Relaxed structures from a DFT study of the gas-phase protolysis NbF5 + (CH3)2NNH2 → Nb(CH3N(CH3)NH)F4 + HF

They can include metastable forms and fragments. Learned potentials proposed many of the starting structures.

A free molecule (2 C, 4 F, 7 H, 2 N and 1 Nb atoms, singlet), relaxed in ωB97X-D3(BJ):
16
pbc="F F F"
Nb -0.285 1.458 0.981
C -0.419 -1.713 0.214
H -1.219 -1.617 0.957
H 0.444 -2.215 0.674
H -0.773 -2.299 -0.651
N -0.013 -0.371 -0.213
C 1.091 -0.357 -1.181
H 1.371 0.682 -1.401
H 0.791 -0.865 -2.114
H 1.955 -0.873 -0.743
N -1.088 0.491 -0.51
H -1.353 0.583 -1.483
F 1.466 1.233 1.629
F 0.462 2.806 -0.123
F -0.885 0.347 2.393
F -1.543 2.71 1.57

The reactants' complex (2 C, 5 F, 8 H, 2 N and 1 Nb atoms, singlet), relaxed in ωB97X-D3(BJ):
18
pbc="F F F"
Nb -0.135 1.361 1.257
F -0.238 2.385 -0.322
F -1.957 0.909 1.093
F -0.354 2.757 2.446
F 1.731 1.396 1.108
F 0.059 -0.041 2.483
C -0.277 -1.673 0.195
H -1.241 -1.664 0.721
H 0.513 -1.912 0.915
H -0.303 -2.414 -0.618
N -0.023 -0.334 -0.376
C 1.277 -0.341 -1.08
H 1.245 -1.086 -1.889
H 2.072 -0.577 -0.363
H 1.466 0.656 -1.499
N -1.033 -0.138 -1.403
H -1.921 -0.087 -0.908
H -0.882 0.803 -1.76
